Relaxed structures: amorphous Ti87Bi13 oxide

A learned potential made each cell by melting and quenching, and DFT then relaxed it at 0 K.

A cell of the glass, with its volume free (Bi4O64Ti29), relaxed in r2SCAN+rVV10:
97
Lattice="10.4748 0 0 0 10.4748 0 0 0 10.4748" pbc="T T T"
O 8.273 4.181 0.109
O 0.282 4.786 0.278
O 5.438 3.566 0.566
O 2.604 3.698 0.625
Ti 0.23 0.954 0.692
O 3.202 6.38 0.683
O 2.096 0.799 0.773
Bi 6.753 6.34 0.755
O 9.902 9.852 1.084
Ti 9.916 7.659 1.163
Ti 2.002 5.104 1.549
O 6.583 10.228 1.52
O 9.294 2.278 1.589
Ti 9.401 4.198 1.683
O 1.104 6.981 1.691
Ti 2.719 8.172 1.704
O 8.916 6.159 1.763
Ti 7.68 1.324 1.97
O 3.949 9.79 1.955
O 3.911 1.941 2.231
Ti 4.801 3.393 2.499
O 6.822 7.782 2.457
Ti 2.617 0.576 2.574
O 0.692 1.089 2.704
O 0.562 4.368 2.694
Ti 5.567 9.187 2.702
O 1.674 9.279 2.746
O 6.654 2.586 2.756
O 3.475 4.856 2.759
O 4.185 7.575 2.79
O 9.618 8.245 2.967
Ti 10.149 10.018 3.229
O 8.529 0.369 3.27
O 8.559 4.226 3.389
O 6.01 5.078 3.353
Ti 4.478 6.176 3.947
Bi 8.208 7.043 4.053
O 5.763 10.116 4.216
O 2.63 1.242 4.37
O 4.807 3.174 4.424
Ti 6.933 3.819 4.474
Ti 10.296 4.21 4.455
O 9.758 2.319 4.906
O 5.807 7.272 4.943
O 0.203 10.18 5.034
O 1.459 3.558 5.135
O 10.452 5.851 5.103
O 3.209 6.231 5.13
Ti 0.918 1.454 5.279
O 7.021 2.193 5.351
O 8.355 8.81 5.388
Ti 3.596 2.436 5.618
Ti 6.159 0.377 5.848
O 8.545 4.199 5.81
O 6.248 4.799 6.2
O 4.741 1.31 6.399
Ti 8.627 2.264 6.436
Bi 1.764 5.411 6.523
Ti 9.318 9.719 6.549
O 7.859 0.553 6.712
O 2.068 1.622 6.694
O 3.604 3.967 6.739
Ti 5.997 7.638 6.687
O 10.159 1.157 7.029
O 5.849 9.388 7.022
O 7.678 6.993 7.237
O 0.105 8.373 7.293
Ti 7.897 5.112 7.379
Ti 5.056 4.702 7.647
O 4.809 6.667 7.687
O 0.751 3.657 8
O 8.309 3.213 8.124
O 2.912 9.684 8.065
Ti 1.051 1.751 8.306
O 9.462 5.66 8.316
O 8.551 9.283 8.267
O 2.308 7.048 8.363
O 5.392 2.988 8.553
Ti 9.16 7.639 8.645
Ti 1.443 8.668 8.571
O 6.672 5.075 8.794
O 2.798 1.97 9.073
O 3.863 4.976 9.196
O 0.898 0.074 9.271
Ti 9.984 4.056 9.292
Ti 3.775 6.968 9.511
Ti 3.116 0.113 9.648
Ti 6.895 3.154 9.715
O 10.342 2.228 9.788
O 0.141 7.875 9.83
Bi 6.607 9.857 9.787
O 4.811 0.501 9.862
Ti 3.901 3.272 9.89
O 5.37 7.824 10.138
O 8.213 7.635 10.303
O 2.738 8.704 10.344
O 7.39 1.556 10.386

A cell of the glass, with its volume free (Bi6O67Ti29), relaxed in r2SCAN+rVV10:
102
Lattice="10.607 0 0 0 10.607 0 0 0 10.607" pbc="T T T"
Ti 4.079 5.48 0.125
O 3.728 3.661 0.554
O 10.067 6.718 0.656
O 9.834 4.227 0.789
O 10.072 1.134 0.861
O 8.808 9.145 0.866
O 4.976 1.188 1.121
Ti 0.025 8.397 1.051
O 1.678 10.017 1.161
O 6.423 9.356 1.333
O 1.456 2.877 1.357
Ti 8.485 5.586 1.43
Ti 0.943 5.582 1.51
Bi 3.611 8.33 1.482
Ti 8.811 2.493 1.561
O 4.742 6.273 1.652
O 1.562 7.341 1.651
Ti 1.258 1.07 1.976
O 7.574 4.124 1.975
O 7.42 1.553 2.175
Ti 3.162 3.423 2.306
O 7.569 6.901 2.32
Ti 7.949 8.659 2.488
Ti 5.826 0.422 2.557
O 2.359 5.073 2.562
O 9.874 8.421 2.867
O 2.905 1.668 2.951
O 10.134 5.641 2.999
O 4.422 9.798 3.03
O 4.824 4.005 3.091
O 9.554 2.947 3.209
O 0.715 0.7 3.58
O 7.23 9.979 3.568
Ti 4.795 5.908 3.658
O 3.448 7.425 3.7
Bi 6.797 3.173 3.923
O 5.447 1.434 4.044
O 1.402 3.369 4.322
Ti 10.015 7.183 4.261
Ti 10.399 4.104 4.354
O 5.733 7.604 4.562
Ti 2.099 1.666 4.734
O 6.291 5.288 4.702
O 1 8.037 4.723
Ti 4.362 8.969 4.666
O 8.356 8.125 4.772
O 3.618 5.343 4.988
O 3.094 0.027 5.21
O 8.183 1.131 5.191
O 8.761 5.791 5.195
Ti 2.378 6.702 5.337
O 0.575 5.748 5.37
Ti 7.656 9.935 5.383
O 5.627 10.034 5.617
Ti 7.035 6.726 5.658
O 3.502 2.5 5.82
O 9.692 3.484 5.98
Ti 4.753 1.115 6.107
O 0.779 1.304 6.073
O 3.299 8.229 6.059
Ti 9.555 1.632 6.26
Bi 1.322 9.653 6.331
O 9.444 9.967 6.409
O 6.149 2.196 6.743
Ti 9.818 5.783 6.814
O 7.234 8.873 6.923
Bi 4.114 4.4 7.037
O 2.598 6.049 7.123
O 5.868 6.336 7.121
O 10.487 7.558 7.18
O 8.265 6.698 7.476
Ti 8.897 8.695 7.65
O 4.296 0.422 7.755
O 8.781 1.591 7.919
Bi 4.58 8.874 8.132
O 7.621 4.141 8.26
O 2.374 8.982 8.277
Ti 6.969 2.425 8.417
O 10.283 5.065 8.409
O 2.715 3.695 8.507
Ti 6.829 6.065 8.748
O 0.64 0.364 8.766
Bi 1.496 6.812 8.919
O 8.822 9.797 9.1
O 5.408 2.582 9.262
O 0.157 2.789 9.442
O 6.377 0.179 9.494
Ti 9.827 1.137 9.542
O 5.335 5.268 9.459
O 6.712 7.829 9.477
Ti 9.211 4.101 9.602
Ti 1.967 10.127 9.779
Ti 4.661 1.049 9.983
O 2.694 1.364 10.043
Ti 1.978 3.146 9.996
O 3.466 7.078 9.976
O 0.632 8.731 9.972
O 3.91 9.782 10.088
O 8.282 2.477 10.163
O 8.04 5.561 10.227
Ti 7.276 9.386 10.271
O 1.822 5.126 10.53
